Relaxed structures: amorphous Ge40In12Se48

A learned potential made each cell by melting and quenching, and DFT then relaxed it at 0 K.

A cell of the glass, with its volume free (Ge40In12Se48), relaxed in r2SCAN+rVV10:
100
Lattice="13.8192 0 0 0 13.8192 0 0 0 13.8192" pbc="T T T"
Se 10.62 3.359 0.041
Ge 11.378 6.953 0.193
Ge 4.776 6.667 0.277
Se 13.77 5.974 0.424
Se 12.686 11.279 0.522
Se 7.461 9.374 0.815
Ge 3.893 13.794 1.028
In 8.04 1.922 1.125
In 12.93 3.567 1.136
Ge 7.281 6.781 1.354
Se 2.794 4.31 1.688
Ge 11.76 13.366 1.655
Se 9.424 12.409 1.784
Ge 2.172 1.936 1.931
Se 5.943 0.216 2.313
Se 10.772 8.908 2.313
Se 3.722 7.535 2.376
In 2.66 10.144 2.438
Se 6.819 4.134 2.709
In 1.216 6.538 2.701
Ge 9.102 7.316 3.024
Se 2.305 12.762 3.119
Se 0.367 9.089 3.183
Se 13.446 2.154 3.268
Se 10.418 5.331 3.519
Ge 10.356 11.035 3.475
In 4.422 4.484 3.706
Se 9.227 1.489 3.751
Se 4.948 10.582 3.862
Se 12.332 12.257 3.914
Ge 5.527 1.053 4.714
Ge 7.49 2.803 4.745
Ge 4.102 12.697 4.8
Se 3.529 2.322 4.927
In 11.483 2.072 4.975
Se 0.708 5.346 4.981
Ge 8.033 8.402 4.995
In 5.468 8.61 5.593
Ge 0.34 9.302 5.62
Ge 9.268 10.384 5.633
Ge 0.668 11.939 5.616
Ge 10.921 5.993 5.731
Se 4.98 5.909 5.945
Ge 13.144 7.037 5.975
Ge 7.222 4.926 6.203
Se 2.569 8.515 6.338
Se 7.739 11.992 6.469
Ge 8.788 6.803 6.603
Se 11.032 0.01 6.71
Se 0.477 1.544 6.724
Se 11.133 3.873 6.921
Se 2.911 12.46 7.01
Ge 8.126 1.925 7.229
Se 10.952 9.957 7.319
Se 6.06 0.606 7.355
Ge 13.285 13.264 7.437
Ge 2.678 1.159 7.818
In 13.536 4.006 8.139
Se 5.334 9.542 8.069
In 2.056 6.767 8.242
Se 2.316 4.21 8.282
Se 7.314 3.951 8.396
Se 13.231 6.828 8.38
Ge 4.954 2.646 8.467
Ge 7.285 10.946 8.614
Ge 10.027 1.079 8.73
Se 8.774 7.177 8.958
In 2.301 10.288 9.011
Ge 9.378 9.536 9.115
Ge 5.568 7.134 9.572
Se 9.487 12.895 9.883
Ge 13.412 13.778 9.854
Se 1.846 0.749 10.209
Ge 6.316 12.554 10.411
Ge 5.743 1.225 10.495
Se 3.107 7.649 10.507
Se 12.792 3.746 10.65
Ge 11.68 1.586 10.671
Se 13.477 11.576 10.904
Se 4.05 11.758 10.94
Se 5.228 4.841 11.024
Se 7.793 2.338 11.174
Se 6.443 8.95 11.205
In 1.664 3.366 11.407
Ge 10.416 9.587 11.501
Se 12.032 7.841 11.836
Ge 3.2 5.641 12.152
Ge 11.33 11.89 12.286
In 8.933 0.227 12.441
Se 4.543 1.659 12.602
Ge 8.416 8.505 12.568
Se 7.251 12.053 12.562
Ge 6.298 3.477 12.911
Ge 11.34 1.106 13.136
Se 8.521 6.184 13.093
Ge 0.825 12.315 13.161
Ge 4.386 11.467 13.33
Ge 5.29 9.093 13.401
Se 2.177 10.2 13.609
Se 0.784 1.948 13.65

A cell of the glass, with its volume free (Ge40In12Se48), relaxed in r2SCAN+rVV10:
100
Lattice="13.8348 0 0 0 13.8348 0 0 0 13.8348" pbc="T T T"
Se 0.92 8.126 0.331
Ge 0.923 13.07 0.35
Ge 13.423 1.374 0.376
Ge 4.592 0.441 0.582
Se 10.92 7.125 0.683
Se 10.596 3.691 0.823
Se 10.422 13.809 1.1
Ge 5.649 5.455 1.343
Ge 9.074 1.96 1.407
Ge 8.65 12.023 1.386
Se 4.439 3.381 1.571
Se 4.066 10.113 1.627
Se 7.319 8.931 1.7
Se 13.645 11.285 1.73
Se 2.597 13.622 1.977
Se 7.754 4.91 2.241
Se 6.535 13.187 2.172
Se 0.395 4.866 2.332
In 12.992 7.218 2.416
In 12.489 2.844 2.472
In 8.994 7.168 2.645
Se 4.329 6.733 2.944
Ge 7.491 1.357 3.22
In 2.009 10.628 3.174
Ge 5.438 8.991 3.317
Ge 5.638 2.957 3.675
Ge 9.639 11.961 3.709
Ge 2.222 2.432 3.807
Ge 12.258 12.088 3.788
Se 1.15 8.196 4.069
Ge 12.602 0.777 4.198
Se 10.289 3.58 4.306
Se 11.035 7.319 4.314
Se 4.298 1.149 4.64
Se 8.718 9.993 4.663
Ge 8.652 0.078 4.989
In 5.392 5.298 5.02
Se 2.788 11.844 5.306
Ge 10.607 1.528 5.547
Se 0.695 1.15 5.616
Se 2.817 4.178 5.612
Se 7.425 6.958 5.704
Se 12.63 10.656 5.933
Ge 10.757 5.412 5.962
Se 13.316 5.325 6.07
In 6.44 9.604 6.235
Ge 0.606 9.066 6.264
Se 6.854 13.137 6.395
Se 7.176 3.548 6.74
Se 3.692 7.087 6.834
In 10.286 9.649 6.765
Ge 3.295 2.057 6.895
In 13.699 3.005 7.34
Ge 2.069 10.781 7.37
Se 10.355 12.538 7.536
Ge 8.414 5.591 7.629
Ge 13.367 7.211 7.607
Se 11.07 2.435 7.711
Ge 4.126 9.353 7.745
Ge 5.204 3.304 8.053
Se 11.119 7.601 8.314
Ge 8.11 12.341 8.33
Se 8.112 9.931 8.532
Se 0.21 13.036 8.487
Ge 4.56 5.682 8.583
Se 3.676 13.185 9.05
Se 1.706 3.63 9.149
In 11.804 0.238 9.22
Se 6.702 6.62 9.359
Ge 0.667 7.036 9.833
Se 8.24 1.707 9.886
In 11.081 10.35 9.98
Ge 6.181 3.02 10.277
Ge 3.124 6.773 10.253
Se 4.086 8.965 10.258
Se 0.27 9.335 10.427
Ge 1.622 13.38 10.359
Se 12.573 2.584 10.648
Ge 7.745 13.158 10.725
Ge 1.078 2.007 10.821
Ge 5.184 13.535 10.839
Ge 6.959 5.14 11.332
Se 9.335 4.936 11.468
Se 11.102 12.99 11.503
Se 4.575 1.916 11.616
Se 13.045 6.054 11.558
Ge 9.351 2.576 11.981
Se 9.208 9.286 12.131
Se 3.447 5.409 12.233
Ge 1.832 11.648 12.256
Ge 11.52 1.316 12.518
Ge 13.045 8.441 12.462
Se 4.227 12.295 12.723
Ge 7.835 11.202 12.773
Ge 5.562 6.549 12.959
In 5.639 9.411 13.112
Se 1.429 2.635 13.159
Se 7.553 1.979 13.4
In 0.992 5.437 13.595
Ge 11.039 9.516 13.788

A cell of the glass, with its volume free (Ge40In12Se48), relaxed in r2SCAN+rVV10:
100
Lattice="13.7231 0 0 0 13.7231 0 0 0 13.7231" pbc="T T T"
Se 7.586 2.822 0.036
Ge 2.478 10.315 0.039
Se 4.258 11.88 0.001
Se 10.331 4.426 0.097
In 1.734 4.762 0.164
Se 6.608 9.805 0.162
Se 13.437 13.223 0.641
Ge 3.211 1.112 0.822
Ge 11.409 6.623 0.752
Ge 9.398 1.221 1.031
Ge 12.378 3.292 1.098
Se 12.722 9.133 1.11
In 5.918 5.087 1.248
Se 7.814 13.092 1.366
Ge 10.85 10.582 1.611
Se 3.873 6.918 1.675
Se 13.359 5.645 1.817
Ge 1.298 11.732 1.819
Ge 9.257 7.396 1.88
Se 1.793 2.747 1.98
Ge 3.34 13.059 2.449
Ge 11.891 12.655 2.482
Ge 6.925 10.058 2.568
Se 7.91 5.759 2.9
Se 5.392 3.026 2.968
Ge 9.269 9.491 3.15
Ge 0.213 8.807 3.267
Ge 5.381 11.932 3.344
Se 9.553 1.911 3.499
In 5.219 8.327 3.519
Ge 10.669 4.246 3.825
Se 13.601 11.346 3.829
Ge 3.178 3.102 4.099
Se 11.942 7.54 4.267
Se 3.585 10.383 4.316
Se 2.595 0.527 4.502
Ge 11.498 0.524 4.511
Se 6.377 13.35 4.924
Se 1.741 6.248 5.038
In 7.179 2.581 5.27
Se 12.788 3.666 5.27
Se 9.901 12.562 5.322
Ge 10.119 8.883 5.444
Se 5.461 6.948 5.64
Ge 13.218 6.044 5.756
Ge 4.469 0.594 6.117
Se 9.509 4.541 6.06
Ge 11.417 10.906 6.339
Se 7.279 10.177 6.476
Ge 8.811 6.959 6.63
Ge 3.513 10.072 6.743
Se 5.179 4.116 6.893
Se 1.17 9.834 6.909
In 2.677 4.988 7.148
Se 13.372 13.399 7.129
Ge 5.559 8.664 7.29
In 11.373 3.361 7.733
Se 3.933 12.318 7.666
Ge 12.841 6.93 8.076
Se 7.821 0.642 8.239
In 6.562 12.076 8.151
Ge 7.134 5.132 8.421
Ge 11.805 0.795 8.476
Ge 4.772 2.213 8.474
Se 2.342 2.712 8.54
Se 10.457 7.244 8.483
Ge 10.208 10.85 8.547
Se 2.909 7.116 8.718
Ge 0.839 8.63 9.103
Ge 9.77 13.24 9.103
In 1.43 0.072 9.156
Se 13.22 4.789 9.16
Ge 6.628 7.572 9.296
Ge 8.563 9.275 9.661
Se 9.578 3.997 9.845
Se 12.177 10.412 9.847
Se 5.93 3.869 10.192
Se 6.727 10.874 10.55
Se 12.855 0.851 10.668
Ge 3.258 5.531 10.69
In 7.877 2.217 10.935
Ge 5.173 7.164 11.322
Ge 3.208 12.739 11.261
In 11.57 4.727 11.391
Se 9.59 0.192 11.471
Se 5.674 0.601 11.562
Se 1.374 10.768 11.668
Ge 9.799 8.821 11.838
In 12.736 12.109 11.806
Se 11.786 7.392 12.095
Se 1.751 6.914 12.309
Se 2.138 0.918 12.442
In 7.522 12.527 12.535
Se 13.572 3.397 12.595
Se 7.049 6.183 12.598
Se 4.278 4.081 13.037
Se 10.289 10.968 12.986
Ge 3.674 8.14 13.24
Ge 8.202 8.05 13.515
Ge 5.324 1.916 13.568

A cell of the glass, with its volume free (Ge40In12Se48), relaxed in r2SCAN+rVV10:
100
Lattice="13.8476 0 0 0 13.8476 0 0 0 13.8476" pbc="T T T"
Se 5.344 7.678 0.235
Ge 7.734 8.17 0.281
In 11.496 4.807 0.489
Se 2.359 9.309 0.985
Ge 13.655 9.677 1.031
Se 8.425 13.113 1.178
Ge 1.412 6.863 1.383
Ge 13.04 1.277 1.618
Se 10.766 2.292 1.632
Ge 4.16 13.306 1.577
Se 4.117 4.008 2.013
Se 5.3 11.083 1.979
Ge 10.193 6.4 2.207
Se 10.712 10.037 2.216
Se 7.87 5.43 2.292
Ge 2.455 1.957 2.532
Se 13.178 12.99 2.547
In 6.663 3.068 2.652
Ge 8.705 8.45 2.704
Se 13.505 8.006 3.031
Se 0.147 2.816 3.208
In 3.515 9.536 3.445
Ge 9.216 13.382 3.64
Se 5.281 7.557 3.695
Ge 4.144 5.466 3.939
Ge 11.309 11.757 4
Ge 3.577 13.044 4.025
Se 11.141 5.687 4.269
Se 7.684 11.577 4.382
Ge 7.514 1.27 4.467
Ge 1.608 7.946 4.482
Se 1.887 5.552 4.74
Ge 8.733 5.004 4.791
Se 3.029 1.404 4.88
Ge 5.91 13.267 4.932
In 13.717 0.488 5.341
Se 11.042 1.978 5.516
Se 5.643 4.452 5.468
Se 2.908 11.225 5.545
Ge 0.303 10.843 5.585
Se 8.216 7.231 5.719
Se 11.149 9.904 5.843
Ge 5.851 6.942 6.379
Ge 12.246 3.968 6.489
Se 0.86 8.596 6.622
Se 7.534 2.041 6.728
In 8.646 10.064 6.669
In 11.972 7.321 6.842
In 3.07 3.629 6.913
Se 5.979 9.964 7.045
In 6.178 12.801 7.524
Ge 9.847 1.672 7.682
Se 0.302 2.844 7.771
Se 8.865 12.602 7.831
Ge 13.808 11.475 8.032
Se 10.413 4.318 8.345
Se 12.223 13.235 8.409
Se 3.595 1.26 8.625
Se 9.495 8.376 8.675
Se 6.984 5.666 8.864
Se 3.219 5.594 8.991
Ge 13.567 1.131 9.296
Se 13.013 9.639 9.382
Se 1.997 11.796 9.363
In 5.788 9.694 9.663
Ge 1.91 0.249 9.97
Se 13.432 5.904 9.957
Ge 7.597 7.72 10.003
Se 5.345 12.34 10.034
Ge 5.179 2.502 10.089
Se 7.439 1.658 10.174
In 10.613 10.226 10.214
Ge 9.236 12.481 10.226
Ge 11.636 4.287 10.413
Ge 5.214 5.049 10.42
Ge 1.659 4.414 10.531
Se 3.461 9.147 10.741
Ge 12.328 1.994 11.225
Ge 7.16 13.363 11.267
Ge 10.52 0.34 11.619
Ge 0.89 7.531 11.57
Ge 4.619 7.214 11.66
In 0.692 10.598 11.751
Se 9.893 4.906 12.056
Ge 8.892 7.243 12.104
Se 10.814 8.683 12.345
Ge 2.209 0.758 12.402
Se 4.288 1.994 12.442
Se 2.628 5.953 12.518
Se 7.571 10.244 12.793
Se 11.858 12.528 12.762
Ge 0.048 1.907 13.174
Ge 6.019 0.242 13.523
Ge 4.687 10.154 13.54
Se 0.105 4.244 13.571
Se 13.37 7.39 13.68
Se 2.442 12.623 13.721
Ge 9.384 1.132 13.81
Se 7.312 2.406 13.806
In 9.907 11.058 13.801

A cell of the glass, with its volume free (Ge40In12Se48), relaxed in r2SCAN+rVV10:
100
Lattice="13.8158 0 0 0 13.8158 0 0 0 13.8158" pbc="T T T"
Ge 11.508 5.339 0.018
Ge 10.661 9.204 0.068
Se 8.031 0.21 0.161
Se 1.03 3.109 0.21
Ge 5.966 3.002 0.428
In 2.192 12.808 0.414
Se 4.528 4.984 0.485
In 0.902 8.283 0.504
Ge 11.862 12.295 0.897
Ge 8.634 8.103 1.122
Se 11.396 2.064 1.45
In 4.98 7.569 1.389
Ge 8.079 3.889 1.51
Se 4.592 12.7 1.621
Se 12.396 8.432 1.805
Se 7.22 9.945 1.843
Ge 2.528 4.624 2.035
Ge 0.12 13.079 1.962
Ge 4.95 1.35 2.112
Se 2.46 7.404 2.345
Ge 11.74 6.151 2.361
Se 10.573 11.15 2.516
Ge 8.074 6.188 2.613
Se 2.707 1.85 2.766
Ge 9.394 2.208 2.839
Ge 12.921 1.176 3.178
Se 13.767 5.259 3.324
Se 0.756 11.373 3.456
Ge 8.288 0.052 3.6
Se 6.138 6.917 3.744
In 3.465 11.913 3.88
Se 6.182 1.455 4.108
Ge 10.001 5.934 4.131
Ge 12.931 3.313 4.399
Ge 10.44 3.571 4.61
In 12.047 10.781 4.726
Se 3.505 9.439 4.774
Se 11.572 13.779 4.829
Se 3.574 4.898 5.047
Se 6.208 11.616 5.099
Se 13.598 8.473 5.299
In 3.059 2.256 5.367
Se 9.571 9.524 5.526
Ge 5.983 4.385 5.753
Se 2.852 13.376 5.971
Ge 10.296 7.343 6.129
Ge 8.557 0.797 6.173
Se 0.501 2.851 6.31
Ge 1.709 9.506 6.438
Ge 5.48 9.521 6.408
Se 9.618 2.93 6.742
Ge 5.052 12.77 6.84
In 1.731 5.251 7.003
Ge 12.044 0.396 7.317
Se 12.759 11.705 7.284
Se 4.841 2.636 7.443
Ge 12.322 8.048 7.393
Se 2.89 7.69 7.477
Ge 6.443 0.84 7.597
Se 6.412 5.949 7.776
In 8.134 10.516 7.915
Se 9.679 13.206 7.859
Ge 8.791 6.521 7.961
Ge 1.411 11.445 8.148
Se 4.327 10.965 8.319
Se 13.302 6.052 8.367
Se 1.559 1.133 8.931
Ge 7.162 3.773 9.062
Ge 12.018 10.105 9.145
Se 2.912 4.819 9.332
Se 9.545 4.759 9.484
Se 8.843 8.234 9.545
In 1.54 7.272 9.818
Se 6.54 0.175 9.889
Se 0.585 9.808 9.936
Ge 5.942 9.886 10.185
Ge 1.437 3.132 10.264
Ge 12.822 3.748 10.324
Ge 8.958 13.796 10.381
Ge 0.345 13.618 10.607
Se 4.235 8.136 10.888
Se 8.998 11.276 11.139
Ge 11.491 12.055 11.137
Se 6.201 4.503 11.176
Se 12.476 1.521 11.403
In 8.731 6.219 11.572
Se 2.546 0.114 11.944
Ge 5.381 2.272 11.903
Se 5.303 11.308 12.225
Ge 2.772 2.567 12.318
Se 11.183 7.207 12.319
Se 1.255 6.477 12.418
Ge 13.524 4.556 12.585
Se 12.773 10.888 12.907
In 10.593 0.164 13.089
Se 7.182 7.657 13.063
Ge 4.286 9.235 13.062
Se 2.085 10.308 13.144
Se 9.488 4.071 13.285
In 7.653 11.469 13.521

A cell of the glass, with its volume free (Ge40In12Se48), relaxed in r2SCAN+rVV10:
100
Lattice="13.7278 0 0 0 13.7278 0 0 0 13.7278" pbc="T T T"
In 6.079 9.897 0.162
Se 7.137 7.126 0.277
Se 9.438 10.244 0.291
Ge 12.608 7.599 0.573
Se 0.471 9.46 0.777
Se 5.863 2.282 0.862
Se 10.12 4.916 0.902
Ge 4.851 6.198 1.016
Se 10.778 13.206 0.988
Ge 9.669 2.58 1.219
Se 6.84 12.621 1.447
Se 0.174 1.462 1.617
Ge 10.553 8.578 1.606
Ge 13.228 5.354 1.732
Ge 2.764 11.955 1.704
In 2.91 2.763 1.863
Ge 0.126 11.906 1.852
Ge 11.614 1.436 2.236
Se 1.88 5.85 2.27
Ge 8.363 7.52 2.281
Ge 9.118 11.717 2.343
Se 3.85 9.97 2.651
In 1.68 8.36 2.939
Se 3.413 0.027 3.109
Se 8.395 2.091 3.314
In 6.09 0.462 3.491
Se 7.443 9.354 3.508
Se 11.36 9.826 3.579
Ge 5.875 4.969 3.819
Se 8.164 5.841 3.94
Ge 12.661 6.173 4.351
Se 11.777 1.216 4.594
Se 0.307 11.933 4.59
Ge 9.595 0.077 4.665
Se 4.338 6.827 4.711
Ge 13.721 9.522 4.722
Se 3.08 3.018 5.053
Se 6.781 12.104 5.112
In 4.256 11.005 5.217
In 9.291 8.897 5.379
Ge 5.231 1.983 5.546
Ge 13.409 3.944 5.51
In 9.634 3.692 5.576
Ge 2.363 12.804 5.935
Ge 1.152 1.703 6.007
Se 0.759 6.197 6.024
Se 10.752 6.735 5.976
Se 6.465 3.972 6.115
Ge 5.232 8.567 6.056
Se 9.887 11.192 6.59
Se 8.835 1.067 6.96
In 3.62 5.154 7.146
Ge 13.364 9.144 7.169
Se 7.292 8.21 7.294
Ge 7.054 13.077 7.34
Se 4.956 0.59 7.538
Se 12.123 3.679 7.625
Se 12.396 13.325 7.759
Ge 12.374 6.882 7.943
Ge 11.855 10.931 8.038
Ge 8.416 6.041 8.167
Se 3.728 8.406 8.32
Se 2.295 11.917 8.383
Se 1.802 2.021 8.549
Ge 8.153 11.027 8.57
Ge 1.517 9.604 8.76
Ge 10.515 0.823 8.98
In 5.244 3.243 9.082
Ge 0.226 3.739 9.153
Se 9.994 7.692 9.18
Se 1.32 5.859 9.343
In 0.557 13.472 9.731
Se 6.525 5.824 9.973
Ge 5.198 11.438 10.113
Se 9.457 12.524 10.193
Ge 11.024 10.517 10.373
Se 7.523 2.326 10.545
In 5.082 7.962 10.622
Se 10.655 3.884 10.862
Se 6.873 9.809 11.045
Ge 12.884 3.382 11.335
Se 13.219 11.383 11.272
Ge 0.911 9.32 11.376
Se 12.535 1.002 11.502
Se 3.847 3.309 11.644
Se 3.299 10.571 11.633
In 2.247 5.346 11.712
Ge 9.916 8.051 11.68
Se 5.467 13.507 11.736
Ge 7.419 4.335 11.788
Se 12.376 7.492 11.901
Se 2.156 0.488 12.321
Ge 9.568 5.476 12.339
Se 3.581 7.337 12.76
Ge 9.599 1.031 12.865
Ge 3.646 12.479 13.071
Se 0.421 4.143 13.177
Ge 5.411 4.213 13.21
Ge 7.146 0.565 13.409
Ge 0.058 13.527 13.399
